Relaxed point defects in NaLi15O8 (F-43m)

Each is one defect in a periodic cell, named by the atoms that it adds and removes. Nearby atoms may have rearranged, and its site needn't be the most stable one. Unless it was free, the lattice is the bulk crystal's, which may come from another functional.

Mg in place of one Li atom (Li59MgNa4O32, charge -1), relaxed in r2SCAN:
96
Lattice="0 9.3128 0 -9.3128 0 0 0 0 9.3128" pbc="T T T"
Li -0.041 2.371 0.041
Li -7.032 4.711 0.049
Li -2.266 4.662 0.001
Li -4.659 6.975 0
Li -2.327 6.98 0.034
Li -2.322 9.31 0.001
Li -6.774 0.095 0.089
Li -4.715 2.111 0.056
O -3.289 1.154 1.156
O -1.174 3.545 1.162
O -8.209 5.833 1.164
O -3.406 5.861 1.211
O -5.814 7.953 1.155
O -1.207 8.059 1.21
O -8.342 1.281 1.285
O -5.949 3.709 1.294
Li -4.743 0.091 2.117
Mg -6.851 2.203 2.193
Li -0.049 4.7 2.233
Li -4.5 2.316 2.298
Li -2.256 2.299 2.304
Li -2.353 4.683 2.323
Li -6.96 6.914 2.302
Li -4.6 6.994 2.317
Li -2.31 6.963 2.315
Li -0.03 7.005 2.321
Li -6.972 9.159 2.314
Li -2.335 9.252 2.318
Li -0.053 0.042 2.372
Li -0.054 2.371 2.37
Li -7.038 4.717 2.382
Li -4.706 4.711 2.377
O -8.064 3.4 3.402
O -1.212 5.864 3.435
O -3.404 8.059 3.428
O -1.174 1.163 3.549
O -3.484 3.496 3.497
O -8.155 8.139 3.499
O -5.824 5.833 3.554
O -5.94 1.283 3.687
Na -9.286 4.625 4.627
Li -2.319 6.975 4.609
Li -9.308 9.294 4.65
Na -4.629 9.283 4.628
Li -7.029 0.043 4.708
Li -0.04 2.235 4.695
Li -2.347 2.321 4.688
Li -7.029 2.373 4.708
Li -4.698 2.373 4.696
Li -6.892 4.701 4.705
Li -4.639 4.652 4.653
Li -2.359 4.653 4.655
Li -4.656 6.919 4.665
Li -6.979 7.006 4.687
Li 0.001 7.012 4.653
Li -2.263 9.311 4.664
O -8.204 1.163 5.828
O -5.822 3.544 5.829
O -3.477 5.806 5.808
O -1.154 8.13 5.805
O -3.404 1.205 5.864
O -1.212 3.436 5.871
O -8.096 5.864 5.87
O -5.865 8.06 5.866
Li -6.963 2.3 6.912
Li -4.659 4.662 6.92
Li -0.01 9.311 6.916
Li -2.328 0.029 6.982
Li -4.603 2.316 6.978
Li -2.312 2.31 6.967
Li -0.031 2.32 7.002
Li -2.322 4.608 6.977
Li -6.981 4.683 7.009
Li -0.001 4.652 7.015
Li -9.271 6.973 6.973
Li -6.974 6.963 6.965
Li -4.69 6.98 6.982
Li -2.32 6.97 6.974
Li -6.978 9.252 6.991
Li -4.66 9.31 6.98
O -5.816 1.155 7.945
O -1.205 1.204 8.056
O -3.409 3.425 8.059
O -8.154 3.496 8.14
O -1.156 5.806 8.131
O -5.865 5.862 8.058
O -8.094 8.058 8.053
O -3.485 8.138 8.141
Li -6.955 2.317 9.156
Li -2.323 2.316 9.256
Na -4.631 4.627 9.285
Li -9.31 4.652 9.294
Li -0.01 6.918 9.31
Li -6.977 6.995 9.252
Na -9.284 9.282 9.284
Li -4.648 9.297 9.303

Mg in place of one Li atom (Li59MgNa4O32, atomic moments summing to 0.4 μB), loosely relaxed in r2SCAN:
96
Lattice="0 9.3128 0 -9.3128 0 0 0 0 9.3128" pbc="T T T"
Li -6.846 0.04 0.039
Li -4.684 2.185 0.027
Li -0.028 2.375 0.009
Li -7.033 4.689 0.012
Li -2.267 4.657 0.001
Li -0.003 6.92 -0.001
Li -2.328 6.983 0.036
Li -4.658 9.31 0.001
O -3.37 1.161 1.16
O -1.164 3.514 1.161
O -8.174 5.82 1.162
O -3.42 5.864 1.22
O -5.82 8.026 1.16
O -1.209 8.074 1.22
O -8.233 1.255 1.26
O -5.916 3.578 1.263
Li -4.695 0.039 2.188
Li -0.036 4.689 2.235
Mg -6.926 2.267 2.268
Li -4.533 2.317 2.306
Li -2.292 2.313 2.316
Li -0.072 2.347 2.347
Li -2.34 4.687 2.325
Li -6.972 6.945 2.314
Li -4.604 6.988 2.32
Li -2.316 6.97 2.317
Li -0.033 6.994 2.324
Li -6.972 9.186 2.314
Li -2.331 9.258 2.32
Li -0.034 0.008 2.376
Li -7.007 4.727 2.35
Li -4.669 4.689 2.377
O -8.072 3.411 3.411
O -1.21 5.865 3.428
O -3.421 8.075 3.415
O -1.165 1.162 3.517
O -3.489 3.49 3.49
O -5.821 5.82 3.518
O -8.148 8.144 3.491
O -5.916 1.258 3.574
Na -9.287 4.628 4.629
Li -2.324 6.98 4.607
Li -9.307 9.292 4.65
Na -4.634 9.289 4.642
Li -7.032 0.009 4.689
Li -2.266 0.001 4.657
Li -0.032 2.235 4.688
Li -7.004 2.347 4.728
Li -2.338 2.324 4.69
Li -4.667 2.375 4.683
Li -4.637 4.65 4.65
Li -6.893 4.689 4.692
Li -2.361 4.655 4.656
Li -4.658 6.921 4.657
Li -6.982 6.995 4.689
Li -0.001 7.015 4.655
O -8.172 1.162 5.819
O -5.82 3.514 5.819
O -3.488 5.807 5.806
O -1.153 8.142 5.805
O -3.419 1.217 5.866
O -1.211 3.431 5.869
O -8.089 5.865 5.869
O -5.875 8.074 5.867
Li -0.003 0 6.921
Li -6.974 2.313 6.948
Li -4.659 4.657 6.922
Li -2.328 0.034 6.983
Li -4.606 2.32 6.98
Li -2.317 2.316 6.972
Li -0.034 2.324 6.993
Li -2.325 4.608 6.979
Li -6.983 4.688 6.996
Li -0.002 4.655 7.017
Li -9.268 6.98 6.978
Li -6.976 6.97 6.971
Li -4.694 6.983 6.983
Li -2.323 6.975 6.976
Li -6.978 9.259 6.986
Li -4.656 9.31 7.008
O -5.819 1.162 8.026
O -1.209 1.216 8.071
O -3.422 3.417 8.073
O -8.147 3.49 8.146
O -1.154 5.808 8.142
O -5.875 5.864 8.072
O -8.078 8.075 8.071
O -3.494 8.148 8.149
Li -6.963 2.316 9.189
Li -2.325 2.321 9.259
Na -4.635 4.641 9.291
Li -9.308 4.65 9.292
Li -6.979 6.988 9.257
Li -4.655 7.006 9.31
Na -9.299 9.289 9.29
Li -2.352 9.309 9.31
